Relaxed point defects in Zn6Mg4Al5NaLi4Te20 (I-4)

Each is one defect in a periodic cell, named by the atoms that it adds and removes. Nearby atoms may have rearranged, and its site needn't be the most stable one. Unless it was free, the lattice is the bulk crystal's, which may come from another functional.

Na in place of one Zn atom (Al10Li8Mg8Na3Te40Zn11, charge -1), relaxed in r2SCAN:
80
Lattice="0 0 12.3739 14.0708 0 0 0 14.0708 0" pbc="T T T"
Na 0.006 0.002 0.008
Al 4.263 1.437 0.038
Al 9.811 12.629 0.037
Mg 2.858 5.536 0.069
Mg 11.214 8.529 0.072
Te 6.297 2.314 1.457
Te 7.775 11.755 1.457
Te 10.694 3.482 1.575
Te 0.562 4.935 1.558
Te 5.053 6.371 1.599
Te 9.016 7.698 1.603
Te 13.509 9.132 1.56
Te 3.38 10.584 1.575
Te 11.714 13.306 1.65
Te 2.365 0.761 1.658
Na 7.037 -0.001 3.077
Zn 11.263 1.366 3.087
Li 1.439 2.84 3.101
Zn 5.685 4.292 3.107
Li 9.855 5.581 3.101
Zn 0.001 7.034 3.073
Li 4.222 8.487 3.103
Zn 8.386 9.779 3.109
Li 12.639 11.229 3.099
Zn 2.81 12.697 3.091
Te 13.377 1.982 4.594
Te 3.6 3.621 4.589
Te 11.969 6.438 4.597
Te 2.106 7.628 4.595
Te 10.477 10.445 4.585
Te 0.698 12.082 4.598
Te 7.725 4.916 4.69
Te 6.348 9.153 4.694
Te 9.252 0.916 4.764
Te 4.824 13.15 4.764
Al 2.905 5.633 6.117
Al 11.167 8.433 6.116
Mg 4.208 1.395 6.216
Mg 12.672 4.201 6.155
Zn 7.036 7.033 6.187
Mg 1.401 9.861 6.156
Mg 9.866 12.669 6.213
Al 0.002 14.068 6.183
Al 8.439 2.903 6.254
Al 5.635 11.165 6.256
Te 0.918 4.817 7.604
Te 13.154 9.249 7.604
Te 4.916 6.347 7.681
Te 9.154 7.722 7.68
Te 1.985 0.692 7.772
Te 6.443 2.103 7.775
Te 10.449 3.594 7.786
Te 3.622 10.474 7.786
Te 7.632 11.965 7.775
Te 12.087 13.373 7.771
Zn 7.037 -0.001 9.298
Li 11.238 1.433 9.272
Zn 1.375 2.807 9.279
Li 5.587 4.219 9.269
Zn 9.782 5.684 9.264
Na 0.002 7.034 9.287
Zn 4.289 8.386 9.265
Li 8.491 9.85 9.269
Zn 12.699 11.26 9.28
Li 2.841 12.634 9.276
Te 13.316 2.355 10.72
Te 0.756 11.714 10.72
Te 9.137 0.559 10.81
Te 3.489 3.378 10.793
Te 7.702 5.053 10.771
Te 6.373 9.014 10.766
Te 10.587 10.687 10.797
Te 4.94 13.508 10.814
Te 11.762 6.292 10.911
Te 2.31 7.777 10.914
Mg 8.537 2.856 12.298
Al 12.635 4.257 12.331
Al 1.436 9.812 12.334
Mg 5.538 11.209 12.298
Al 7.036 7.035 12.372

Li in place of one Te atom (Al10Li9Mg8Na2Te39Zn12, charge +1), relaxed in r2SCAN:
80
Lattice="0 0 12.3739 14.0708 0 0 0 14.0708 0" pbc="T T T"
Zn 0.002 0.044 0.045
Al 7.036 6.981 0.014
Mg 11.285 8.317 0.041
Al 1.417 9.81 0.046
Al 9.898 12.612 0.008
Te 2.13 0.662 1.548
Te 6.132 2.241 1.5
Te 4.997 6.327 1.54
Te 7.927 11.773 1.52
Te 11.941 13.389 1.513
Te 10.663 3.485 1.567
Te 0.573 4.91 1.557
Te 9.046 7.648 1.585
Te 13.487 9.103 1.595
Te 3.425 10.501 1.606
Li 12.552 11.216 3.042
Zn 2.792 12.63 3.008
Zn 11.325 1.409 3.063
Li 1.424 2.817 3.095
Zn 5.607 4.283 3.126
Zn 13.993 6.966 3.11
Li 4.269 8.37 3.148
Zn 8.438 9.712 3.11
Na 6.995 14.045 3.132
Li 9.841 5.565 3.165
Te 13.397 1.987 4.633
Te 3.537 3.593 4.638
Te 2.089 7.51 4.608
Te 0.629 12.039 4.634
Te 9.301 0.885 4.705
Te 7.685 4.869 4.697
Te 11.946 6.427 4.654
Te 6.39 9.122 4.723
Te 10.51 10.368 4.678
Te 4.726 13.124 4.757
Mg 1.982 9.934 5.823
Mg 9.755 12.628 6.146
Al 0.061 0.045 6.211
Mg 4.233 1.398 6.232
Al 8.475 2.863 6.241
Mg 12.692 4.232 6.195
Al 2.863 5.564 6.242
Zn 7.088 6.982 6.246
Li 12.701 10.904 6.343
Al 5.663 11.154 6.251
Al 11.495 8.435 6.426
Te 4.911 6.329 7.724
Te 9.219 7.655 7.701
Te 12.093 13.259 7.728
Te 1.992 0.746 7.803
Te 6.475 2.061 7.77
Te 10.476 3.534 7.798
Te 0.824 4.96 7.787
Te 7.624 11.948 7.799
Te 3.681 10.487 7.866
Na 13.727 7.728 8.676
Li 8.429 9.748 9.237
Li 11.231 1.388 9.312
Zn 1.339 2.855 9.317
Li 5.637 4.188 9.284
Zn 9.821 5.642 9.299
Zn 4.236 8.317 9.342
Li 2.842 12.693 9.278
Zn 7.025 14.051 9.315
Zn 12.628 11.635 9.708
Te 9.136 0.526 10.834
Te 3.461 3.409 10.783
Te 7.747 5.003 10.812
Te 11.971 6.177 10.769
Te 2.029 7.875 10.75
Te 6.323 8.978 10.824
Te 10.58 10.573 10.818
Te 13.383 2.112 10.863
Te 0.776 11.951 10.943
Te 4.934 13.47 10.851
Mg 2.758 5.646 12.337
Al 4.156 1.424 12.358
Mg 8.438 2.79 12.372
Al 12.656 4.185 12.363
Mg 5.643 11.209 12.369

Li in place of one Te atom (Al10Li9Mg8Na2Te39Zn12, charge +3), loosely relaxed in r2SCAN:
80
Lattice="0 0 12.3739 14.0708 0 0 0 14.0708 0" pbc="T T T"
Mg 8.449 2.778 0.024
Al 12.658 4.185 0.012
Al 7.035 6.977 0.02
Mg 5.653 11.216 0.016
Al 9.884 12.647 0.041
Zn 0.023 0.092 0.09
Mg 11.262 8.332 0.06
Al 1.449 9.855 0.086
Te 6.166 2.193 1.523
Te 11.942 13.401 1.524
Te 2.147 0.751 1.567
Te 10.673 3.479 1.585
Te 0.584 4.926 1.577
Te 5.025 6.298 1.559
Te 9.04 7.639 1.616
Te 13.482 9.129 1.567
Te 7.894 11.855 1.561
Te 3.447 10.498 1.691
Zn 2.753 12.703 2.918
Zn 0.108 7.072 3.016
Zn 8.273 9.719 2.998
Li 12.583 11.224 2.974
Zn 11.323 1.4 3.07
Zn 5.64 4.243 3.104
Li 1.423 2.865 3.155
Li 9.862 5.523 3.162
Li 4.209 8.252 3.172
Na 6.881 14.035 3.27
Te 13.389 1.971 4.634
Te 3.567 3.615 4.628
Te 10.464 10.378 4.647
Te 0.621 12.082 4.56
Te 9.292 0.861 4.699
Te 7.695 4.861 4.705
Te 12.073 6.383 4.655
Te 6.342 9.133 4.742
Te 2.011 7.662 4.76
Te 4.622 13.02 4.847
Mg 2.714 10.353 5.274
Al 10.538 8.053 5.764
Li 12.772 10.989 6.107
Al 0.098 0.042 6.199
Mg 4.184 1.403 6.248
Al 8.445 2.826 6.244
Al 2.856 5.589 6.201
Zn 6.881 6.911 6.207
Mg 9.748 12.696 6.243
Mg 12.66 4.111 6.265
Al 5.725 11.139 6.377
Te 0.847 4.832 7.727
Te 12.159 13.148 7.722
Te 1.993 0.698 7.832
Te 6.45 2.028 7.762
Te 10.445 3.468 7.821
Te 4.854 6.288 7.769
Te 9.041 7.577 7.761
Te 3.692 10.444 7.858
Te 7.669 11.969 7.87
Na 14.001 7.377 8.944
Li 11.269 1.316 9.306
Zn 1.363 2.795 9.348
Li 5.63 4.142 9.278
Zn 4.297 8.339 9.349
Li 8.473 9.807 9.278
Li 2.89 12.649 9.254
Zn 7.012 0.009 9.379
Zn 9.806 5.504 9.356
Zn 12.651 11.768 9.903
Te 9.153 0.539 10.842
Te 3.474 3.407 10.786
Te 7.709 4.979 10.834
Te 11.917 6.178 10.796
Te 6.379 8.998 10.841
Te 13.38 2.121 10.88
Te 2.155 7.912 10.859
Te 10.594 10.599 10.866
Te 4.924 13.459 10.875
Te 0.849 12.012 11.005
Al 4.183 1.437 12.361
Mg 2.797 5.615 12.368

Li in place of one Te atom (Al10Li9Mg8Na2Te39Zn12, charge -1), relaxed in r2SCAN:
80
Lattice="0 0 12.3739 14.0708 0 0 0 14.0708 0" pbc="T T T"
Zn 14.067 -0.001 0.027
Mg 8.427 2.859 0.035
Al 7.033 7.167 0.027
Mg 11.222 8.474 0.014
Al 12.63 4.179 0.066
Mg 2.76 5.817 0.06
Al 1.404 9.864 0.066
Te 7.902 11.841 1.419
Te 6.095 2.278 1.505
Te 11.915 13.422 1.522
Te 2.099 0.724 1.562
Te 0.546 4.966 1.593
Te 5.04 6.405 1.614
Te 9.062 7.735 1.613
Te 13.416 9.201 1.583
Te 3.405 10.642 1.626
Te 10.637 3.493 1.651
Zn 11.334 1.402 3.115
Li 1.465 2.894 3.142
Zn 5.625 4.342 3.137
Zn 13.967 7.083 3.056
Zn 8.476 9.853 3.075
Li 12.63 11.307 3.115
Zn 2.748 12.711 3.095
Na 7.003 14.053 3.106
Li 9.828 5.65 3.162
Li 4.215 8.51 3.174
Te 13.405 2.031 4.642
Te 1.987 7.626 4.551
Te 6.451 9.246 4.627
Te 10.516 10.527 4.642
Te 0.667 12.118 4.634
Te 9.279 0.886 4.735
Te 7.693 4.969 4.744
Te 11.931 6.512 4.662
Te 3.547 3.779 4.765
Te 4.731 13.239 4.777
Mg 1.47 9.874 6.111
Al 14.061 0.024 6.225
Mg 4.108 1.451 6.241
Al 8.461 2.914 6.189
Mg 12.587 4.245 6.169
Al 11.268 8.546 6.207
Al 5.583 11.172 6.177
Mg 9.827 12.687 6.286
Li 5.525 4.932 6.43
Al 2.721 5.875 6.438
Zn 6.923 7.382 6.677
Zn 4.59 7.336 7.351
Te 6.403 2.192 7.734
Te 13.286 9.335 7.688
Te 3.782 10.016 7.687
Te 10.404 3.605 7.805
Te 0.712 4.752 7.755
Te 9.303 7.842 7.796
Te 7.543 12.033 7.772
Te 12.063 13.435 7.805
Te 1.984 0.605 7.854
Li 2.876 12.349 9.236
Zn 6.968 0.025 9.331
Li 11.229 1.47 9.319
Zn 1.326 2.721 9.327
Zn 9.802 5.719 9.295
Zn 12.733 11.358 9.317
Na 0.126 7.118 9.423
Li 8.393 9.919 9.379
Li 5.705 3.974 9.676
Te 6.285 8.944 10.729
Te 9.095 0.634 10.817
Te 10.618 10.702 10.768
Te 4.88 13.497 10.832
Te 13.349 2.128 10.918
Te 3.359 3.479 10.855
Te 7.769 5.107 10.877
Te 11.85 6.169 10.917
Te 2.392 8.06 10.929
Te 0.699 11.952 10.911
Mg 5.621 11.117 12.281
Al 9.9 12.68 12.33
Al 4.1 1.445 12.364

Li in place of one Te atom (Al10Li9Mg8Na2Te39Zn12, charge -3), relaxed in r2SCAN:
80
Lattice="0 0 12.3739 14.0708 0 0 0 14.0708 0" pbc="T T T"
Al 12.662 4.19 0.036
Al 7.125 7.072 0.042
Mg 11.259 8.441 0.046
Al 1.348 9.925 0.114
Mg 5.628 11.25 0.056
Te 6.131 2.259 1.348
Te 2.124 0.707 1.457
Te 0.621 4.988 1.497
Te 5.067 6.351 1.549
Te 7.964 11.827 1.526
Te 11.916 13.398 1.474
Te 10.635 3.473 1.571
Te 9.111 7.672 1.66
Te 13.424 9.175 1.662
Te 3.388 10.624 1.652
Li 1.384 2.842 3
Na 7.031 0.073 3.057
Zn 11.288 1.37 3.06
Zn 5.629 4.232 3.091
Zn 0.074 7.052 3.136
Li 12.585 11.305 3.117
Zn 2.747 12.74 3.07
Li 9.865 5.563 3.214
Li 4.226 8.442 3.166
Zn 8.393 9.742 3.18
Te 3.515 3.511 4.493
Te 13.378 1.966 4.569
Te 12.021 6.459 4.648
Te 0.673 12.074 4.59
Te 9.299 0.831 4.739
Te 7.681 4.842 4.651
Te 2.144 7.483 4.677
Te 6.384 9.122 4.734
Te 10.518 10.434 4.652
Te 4.784 13.22 4.69
Mg 1.546 9.822 6.079
Al 5.562 11.157 6.147
Mg 4.183 1.423 6.186
Al 8.391 2.859 6.175
Mg 12.566 4.154 6.155
Al 11.315 8.46 6.237
Al 0.007 14.058 6.179
Mg 9.843 12.619 6.252
Al 3.145 5.423 6.43
Zn 6.704 6.703 6.823
Li 4.373 7.591 7.391
Te 0.76 4.634 7.586
Te 9.294 7.744 7.687
Te 13.353 9.305 7.674
Te 7.551 12.01 7.726
Te 1.996 0.598 7.783
Te 6.377 2.216 7.764
Te 10.373 3.555 7.781
Te 3.716 10.278 7.755
Te 12.082 13.386 7.772
Li 5.333 4.968 8.536
Zn 6.962 0.055 9.226
Li 8.452 9.838 9.22
Li 2.842 12.448 9.224
Li 11.241 1.436 9.284
Zn 1.349 2.743 9.269
Zn 9.794 5.718 9.271
Na 0.179 6.955 9.272
Zn 12.738 11.305 9.302
Zn 4.819 7.079 9.909
Te 3.498 3.446 10.64
Te 7.661 5.103 10.717
Te 9.101 0.574 10.774
Te 10.613 10.642 10.757
Te 4.91 13.452 10.789
Te 13.366 2.141 10.875
Te 11.868 6.175 10.887
Te 6.478 9.102 10.933
Te 0.681 11.97 10.9
Te 2.281 8.097 10.953
Al 4.118 1.457 12.223
Mg 8.424 2.893 12.249
Mg 2.88 5.718 12.234
Al 9.888 12.637 12.312
Zn 14.059 0.025 12.354

Li in place of one Te atom (Al10Li9Mg8Na2Te39Zn12, charge +2, atomic moments summing to 0.3 μB), relaxed in r2SCAN:
80
Lattice="0 0 12.3739 14.0708 0 0 0 14.0708 0" pbc="T T T"
Mg 8.449 2.781 0.024
Al 12.664 4.193 0.001
Al 7.03 6.969 0.013
Mg 5.65 11.211 0.011
Al 9.884 12.636 0.038
Zn 0.015 0.069 0.08
Mg 11.28 8.318 0.052
Al 1.421 9.811 0.059
Te 6.158 2.2 1.531
Te 5.003 6.3 1.542
Te 11.939 13.4 1.525
Te 2.143 0.705 1.567
Te 10.673 3.497 1.58
Te 0.586 4.922 1.574
Te 9.036 7.642 1.588
Te 13.483 9.108 1.594
Te 3.43 10.479 1.641
Te 7.904 11.821 1.559
Zn 2.719 12.638 2.944
Zn 8.34 9.699 3.049
Li 12.549 11.216 3.001
Zn 11.32 1.412 3.067
Li 1.418 2.837 3.134
Zn 5.619 4.254 3.117
Zn 0.002 7.011 3.093
Li 9.825 5.557 3.163
Li 4.232 8.284 3.162
Na 6.895 14.02 3.25
Te 13.388 1.974 4.643
Te 3.546 3.609 4.639
Te 11.994 6.375 4.638
Te 10.466 10.371 4.634
Te 0.598 12.044 4.598
Te 9.29 0.875 4.694
Te 7.686 4.857 4.701
Te 2.037 7.617 4.719
Te 6.36 9.117 4.742
Te 4.62 13.019 4.826
Mg 2.549 10.255 5.437
Al 0.085 0.035 6.204
Mg 4.202 1.392 6.234
Al 8.463 2.843 6.243
Mg 12.69 4.17 6.24
Al 2.868 5.589 6.232
Zn 6.997 6.938 6.225
Al 11.106 8.293 6.174
Li 12.716 10.841 6.211
Mg 9.775 12.658 6.171
Al 5.725 11.133 6.344
Te 9.127 7.612 7.745
Te 12.14 13.165 7.714
Te 1.993 0.718 7.82
Te 6.461 2.032 7.758
Te 10.463 3.497 7.812
Te 0.847 4.896 7.774
Te 4.898 6.303 7.756
Te 7.686 11.963 7.838
Te 3.714 10.469 7.894
Na 13.812 7.574 8.681
Li 11.257 1.333 9.291
Zn 1.355 2.816 9.344
Li 5.638 4.151 9.283
Zn 9.821 5.573 9.334
Li 8.443 9.771 9.277
Li 2.868 12.678 9.274
Zn 7.031 14.067 9.35
Zn 4.243 8.308 9.356
Zn 12.634 11.747 9.853
Te 9.152 0.538 10.844
Te 3.475 3.4 10.793
Te 7.733 4.979 10.825
Te 11.963 6.185 10.769
Te 2.036 7.88 10.766
Te 6.328 8.979 10.84
Te 13.381 2.113 10.878
Te 10.588 10.591 10.858
Te 4.938 13.464 10.866
Te 0.82 11.985 10.99
Mg 2.764 5.638 12.336
Al 4.181 1.425 12.368

Li in place of one Te atom (Al10Li9Mg8Na2Te39Zn12, charge -2, atomic moments summing to 0.5 μB), relaxed in r2SCAN:
80
Lattice="0 0 12.3739 14.0708 0 0 0 14.0708 0" pbc="T T T"
Al 12.645 4.191 0.017
Al 7.103 7.071 0.039
Mg 11.26 8.44 0.048
Al 1.347 9.931 0.14
Mg 5.624 11.271 0.053
Te 6.172 2.202 1.348
Te 2.126 0.705 1.471
Te 0.571 4.97 1.544
Te 7.947 11.835 1.539
Te 11.926 13.409 1.478
Te 10.632 3.467 1.558
Te 5.066 6.334 1.567
Te 9.095 7.672 1.653
Te 13.42 9.177 1.681
Te 3.388 10.642 1.651
Li 1.384 2.829 3.028
Zn 5.661 4.187 3.022
Na 7.026 0.053 3.124
Zn 11.316 1.391 3.069
Zn 0.042 7.051 3.148
Li 4.211 8.457 3.113
Li 12.572 11.31 3.136
Zn 2.716 12.728 3.097
Li 9.923 5.577 3.174
Zn 8.397 9.745 3.161
Te 3.584 3.487 4.474
Te 13.394 1.983 4.613
Te 7.734 4.786 4.59
Te 0.655 12.063 4.626
Te 9.325 0.833 4.747
Te 12.018 6.444 4.685
Te 2.157 7.53 4.652
Te 6.343 9.12 4.714
Te 10.485 10.428 4.661
Te 4.763 13.192 4.72
Mg 1.476 9.812 6.14
Mg 4.215 1.403 6.224
Al 8.459 2.843 6.208
Mg 12.718 4.199 6.22
Al 3.32 5.516 6.213
Al 11.198 8.427 6.238
Al 5.537 11.15 6.197
Al 0.006 14.058 6.205
Zn 6.645 6.632 6.31
Mg 9.837 12.618 6.274
Li 4.472 7.715 7.274
Te 1.011 4.724 7.56
Te 9.105 7.666 7.627
Te 13.241 9.263 7.689
Te 7.537 12.002 7.748
Te 2.004 0.612 7.798
Te 6.422 2.236 7.782
Te 10.448 3.575 7.785
Te 3.677 10.28 7.798
Te 12.079 13.379 7.791
Li 5.414 4.95 8.729
Li 8.424 9.804 9.226
Zn 6.972 0.056 9.253
Li 11.265 1.437 9.299
Zn 1.412 2.783 9.263
Zn 9.753 5.703 9.255
Na 0.151 6.942 9.271
Zn 12.71 11.292 9.314
Li 2.819 12.471 9.255
Zn 4.659 7.225 9.815
Te 3.522 3.476 10.694
Te 7.643 5.09 10.728
Te 9.121 0.562 10.774
Te 10.589 10.631 10.769
Te 4.901 13.463 10.787
Te 13.409 2.166 10.853
Te 11.834 6.178 10.867
Te 6.429 9.096 10.942
Te 0.662 11.951 10.907
Te 2.227 8.046 11.004
Al 4.129 1.452 12.246
Mg 8.435 2.871 12.235
Zn 14.066 0.034 12.348
Mg 2.823 5.689 12.332
Al 9.888 12.633 12.33

Mg in place of one Te atom (Al10Li8Mg9Na2Te39Zn12, charge +2), relaxed in r2SCAN:
80
Lattice="0 0 12.3739 14.0708 0 0 0 14.0708 0" pbc="T T T"
Mg 8.439 2.787 0.01
Al 7.036 6.966 0.004
Mg 11.284 8.308 0.047
Al 1.415 9.799 0.046
Al 9.881 12.627 0.025
Zn 0.003 0.055 0.069
Te 6.145 2.217 1.522
Te 5.003 6.306 1.528
Te 7.892 11.819 1.53
Te 11.934 13.395 1.52
Te 2.13 0.674 1.57
Te 10.666 3.498 1.571
Te 0.576 4.906 1.567
Te 9.038 7.643 1.581
Te 13.483 9.107 1.598
Te 3.435 10.461 1.611
Zn 2.831 12.623 2.934
Zn 8.338 9.71 3.03
Li 12.536 11.217 3.014
Zn 11.318 1.416 3.056
Li 1.427 2.828 3.124
Zn 5.617 4.273 3.119
Zn 14.021 6.98 3.085
Li 4.267 8.312 3.148
Li 9.827 5.566 3.165
Na 6.933 14.035 3.217
Te 13.393 1.97 4.638
Te 3.549 3.598 4.64
Te 11.971 6.393 4.644
Te 2.075 7.525 4.636
Te 10.443 10.377 4.617
Te 9.296 0.895 4.696
Te 7.687 4.87 4.702
Te 6.37 9.123 4.734
Te 0.596 11.993 4.681
Te 4.652 13.079 4.808
Mg 2.322 10.031 5.643
Mg 9.725 12.651 6.135
Al 0.077 0.056 6.224
Mg 4.215 1.409 6.245
Al 8.47 2.863 6.248
Mg 12.709 4.197 6.226
Al 2.878 5.566 6.245
Zn 7.061 6.969 6.235
Al 11.293 8.367 6.271
Al 5.691 11.145 6.299
Mg 12.781 10.66 6.446
Te 4.918 6.32 7.737
Te 9.201 7.642 7.726
Te 12.113 13.168 7.721
Te 1.985 0.748 7.828
Te 6.47 2.054 7.769
Te 10.481 3.518 7.804
Te 0.841 4.945 7.79
Te 7.648 11.962 7.819
Te 3.716 10.479 7.909
Na 13.758 7.692 8.624
Li 8.426 9.762 9.249
Li 11.233 1.385 9.328
Zn 1.344 2.858 9.348
Li 5.636 4.174 9.289
Zn 9.845 5.609 9.327
Li 2.853 12.697 9.274
Zn 7.02 14.067 9.335
Zn 4.239 8.293 9.363
Zn 12.631 11.663 9.835
Te 2.017 7.872 10.748
Te 9.141 0.531 10.836
Te 3.469 3.405 10.799
Te 7.752 4.99 10.807
Te 11.992 6.186 10.764
Te 6.327 8.971 10.828
Te 10.563 10.573 10.845
Te 13.382 2.107 10.875
Te 4.928 13.472 10.857
Te 0.807 11.97 10.972
Mg 2.754 5.646 12.336
Al 4.168 1.424 12.371
Al 12.659 4.189 12.367
Mg 5.642 11.207 12.357

Mg in place of one Te atom (Al10Li8Mg9Na2Te39Zn12, charge +4), loosely relaxed in r2SCAN:
80
Lattice="0 0 12.3739 14.0708 0 0 0 14.0708 0" pbc="T T T"
Mg 8.45 2.776 0.045
Al 12.671 4.19 0.024
Mg 2.801 5.61 -0.001
Al 7.031 6.945 0.01
Al 9.867 12.654 0.039
Zn 0.034 0.087 0.084
Mg 11.276 8.307 0.056
Al 1.462 9.831 0.067
Te 6.171 2.179 1.537
Te 11.927 13.434 1.503
Te 2.16 0.751 1.557
Te 10.676 3.505 1.59
Te 0.598 4.91 1.593
Te 5.028 6.293 1.562
Te 9.048 7.605 1.603
Te 13.501 9.107 1.56
Te 7.87 11.892 1.578
Te 3.483 10.43 1.663
Zn 8.102 9.656 2.844
Li 12.557 11.229 2.846
Zn 2.981 12.709 2.753
Zn 0.144 7.061 3.017
Zn 11.317 1.424 3.061
Zn 5.65 4.24 3.1
Li 1.437 2.85 3.171
Li 9.885 5.532 3.204
Li 4.208 8.214 3.214
Na 6.835 14.043 3.333
Te 0.633 12.113 4.523
Te 13.375 1.997 4.637
Te 3.57 3.633 4.625
Te 9.285 0.886 4.684
Te 7.705 4.859 4.7
Te 12.101 6.421 4.685
Te 10.42 10.374 4.673
Te 1.997 7.68 4.794
Te 6.354 9.107 4.751
Te 4.558 13.003 4.879
Mg 2.703 10.356 5.308
Al 10.52 8.019 5.795
Mg 12.688 11.117 5.963
Al 0.119 0.099 6.193
Al 8.441 2.838 6.248
Al 2.867 5.592 6.216
Zn 6.907 6.879 6.219
Mg 4.173 1.44 6.253
Mg 12.672 4.135 6.288
Mg 9.675 12.768 6.271
Al 5.726 11.118 6.372
Te 0.862 4.837 7.742
Te 1.995 0.703 7.847
Te 6.45 2.021 7.754
Te 10.45 3.468 7.816
Te 4.871 6.287 7.774
Te 9.049 7.565 7.794
Te 12.172 13.126 7.753
Te 3.697 10.432 7.872
Te 7.648 11.961 7.887
Na 13.988 7.393 8.907
Li 2.894 12.641 9.244
Li 5.641 4.135 9.266
Li 8.459 9.795 9.28
Zn 6.986 0.011 9.381
Li 11.235 1.402 9.394
Zn 1.375 2.808 9.363
Zn 9.822 5.484 9.382
Zn 4.296 8.322 9.361
Zn 12.653 11.716 9.989
Te 9.126 0.537 10.845
Te 3.494 3.415 10.783
Te 7.711 4.954 10.83
Te 11.942 6.168 10.79
Te 2.142 7.89 10.841
Te 6.387 8.975 10.841
Te 13.399 2.122 10.894
Te 10.567 10.583 10.887
Te 4.908 13.46 10.875
Te 0.87 12.004 11.011
Al 4.201 1.453 12.352
Mg 5.666 11.209 12.352

Mg in place of one Te atom (Al10Li8Mg9Na2Te39Zn12, charge -2), relaxed in r2SCAN:
80
Lattice="0 0 12.3739 14.0708 0 0 0 14.0708 0" pbc="T T T"
Al 7.137 7.098 0.06
Al 1.333 9.965 0.111
Mg 5.623 11.299 0.07
Te 6.118 2.275 1.389
Te 11.919 13.42 1.449
Te 2.119 0.734 1.464
Te 10.626 3.484 1.547
Te 0.564 4.967 1.503
Te 5.058 6.364 1.531
Te 7.973 11.877 1.504
Te 9.131 7.7 1.642
Te 13.354 9.231 1.581
Te 3.372 10.659 1.641
Zn 11.285 1.389 3.036
Li 1.41 2.866 3.038
Zn 14.014 7.089 2.992
Na 6.985 0.062 3.094
Zn 5.62 4.282 3.107
Li 4.224 8.469 3.114
Zn 8.435 9.799 3.119
Li 12.573 11.335 3.097
Zn 2.722 12.762 3.07
Li 9.864 5.581 3.166
Te 2.019 7.559 4.478
Te 13.376 1.975 4.55
Te 3.521 3.609 4.557
Te 7.707 4.877 4.648
Te 11.988 6.474 4.611
Te 6.412 9.157 4.638
Te 10.52 10.471 4.639
Te 0.656 12.09 4.577
Te 9.285 0.863 4.716
Te 4.738 13.227 4.726
Mg 1.512 9.82 6.028
Mg 12.552 4.168 6.104
Al 5.585 11.148 6.115
Al 14.067 0.001 6.168
Mg 4.172 1.462 6.21
Al 8.399 2.875 6.178
Al 11.324 8.484 6.19
Mg 9.831 12.653 6.237
Al 2.877 5.639 6.253
Zn 6.954 6.812 6.6
Mg 4.592 7.317 7.489
Te 0.741 4.629 7.569
Te 13.346 9.318 7.65
Te 9.324 7.766 7.689
Te 3.749 10.139 7.693
Te 7.537 12.026 7.709
Te 1.998 0.576 7.78
Te 6.385 2.24 7.771
Te 10.386 3.567 7.765
Te 12.071 13.406 7.754
Li 5.534 4.853 8.975
Zn 6.96 0.069 9.223
Na 0.186 6.974 9.215
Li 8.419 9.861 9.194
Li 2.866 12.387 9.212
Li 11.239 1.447 9.268
Zn 1.366 2.717 9.252
Zn 9.831 5.712 9.251
Zn 12.73 11.326 9.272
Zn 4.732 7.168 10.121
Te 3.477 3.463 10.665
Te 10.587 10.68 10.703
Te 9.095 0.601 10.751
Te 13.368 2.142 10.844
Te 7.729 5.122 10.761
Te 11.892 6.184 10.844
Te 4.902 13.475 10.781
Te 0.681 11.981 10.871
Te 2.23 8.077 10.987
Te 6.466 9.131 10.961
Al 4.121 1.466 12.244
Zn 14.067 0.043 12.345
Mg 8.409 2.871 12.275
Mg 2.808 5.695 12.298
Mg 11.221 8.464 12.328
Al 9.895 12.669 12.282
Al 12.641 4.182 12.369

Mg in place of one Te atom (Al10Li8Mg9Na2Te39Zn12, charge -4), loosely relaxed in r2SCAN:
80
Lattice="0 0 12.3739 14.0708 0 0 0 14.0708 0" pbc="T T T"
Zn 0.05 0.051 0.01
Al 9.803 12.618 0.014
Te 6.164 2.283 1.417
Te 9.138 7.773 1.449
Te 3.19 10.512 1.397
Te 2.203 0.759 1.517
Te 0.566 5.009 1.534
Te 7.706 11.859 1.472
Te 11.908 13.45 1.493
Te 10.675 3.571 1.551
Te 5.058 6.41 1.557
Te 13.426 9.126 1.985
Zn 2.726 12.597 2.922
Zn 11.368 1.454 3.014
Li 1.428 2.892 3.012
Zn 8.358 9.789 3.004
Zn 5.637 4.312 3.063
Li 9.878 5.72 3.11
Li 4.131 8.553 3.065
Na 6.979 0.055 3.151
Li 12.54 11.364 3.198
Zn 14.003 6.962 3.306
Te 10.368 10.441 4.532
Te 13.428 2.048 4.579
Te 3.569 3.597 4.569
Te 7.719 4.888 4.625
Te 6.329 9.126 4.629
Te 0.731 12.077 4.55
Te 9.321 0.935 4.658
Te 2.121 7.574 4.664
Te 4.735 13.101 4.69
Te 11.905 6.43 4.778
Mg 4.201 1.351 6.142
Mg 9.899 12.66 6.105
Al 0.01 14.049 6.092
Al 8.484 2.888 6.194
Mg 12.628 4.192 6.201
Al 2.857 5.583 6.165
Zn 6.999 6.999 6.18
Al 5.67 11.15 6.225
Mg 1.209 9.806 6.325
Al 11.408 8.663 6.382
Te 9.092 7.672 7.616
Te 12.159 13.181 7.634
Te 1.982 0.733 7.707
Te 6.457 2.071 7.688
Te 0.834 4.859 7.699
Te 4.89 6.3 7.673
Te 3.67 10.456 7.735
Te 7.699 11.984 7.731
Te 10.436 3.504 7.842
Mg 12.937 10.386 7.883
Na 13.967 7.598 8.703
Li 5.642 4.2 9.227
Zn 9.799 5.733 9.242
Li 2.81 12.633 9.21
Li 11.32 1.216 9.252
Zn 1.348 2.782 9.275
Zn 4.272 8.371 9.277
Li 8.571 9.805 9.262
Zn 7.083 14.064 9.267
Zn 13.266 9.854 10.376
Te 3.477 3.438 10.734
Te 11.936 6.268 10.74
Te 4.938 13.505 10.744
Te 9.138 0.619 10.823
Te 7.724 5.065 10.782
Te 2.217 7.809 10.77
Te 6.376 9.048 10.754
Te 10.62 10.801 10.77
Te 0.736 12.224 10.83
Te 13.375 2.181 10.866
Al 0.869 9.796 12.203
Al 4.163 1.434 12.279
Mg 8.482 2.873 12.326
Al 12.651 4.286 12.304
Mg 2.827 5.676 12.347
Mg 11.584 8.639 12.311
Mg 5.455 11.201 12.317
Al 7.085 7.087 12.356
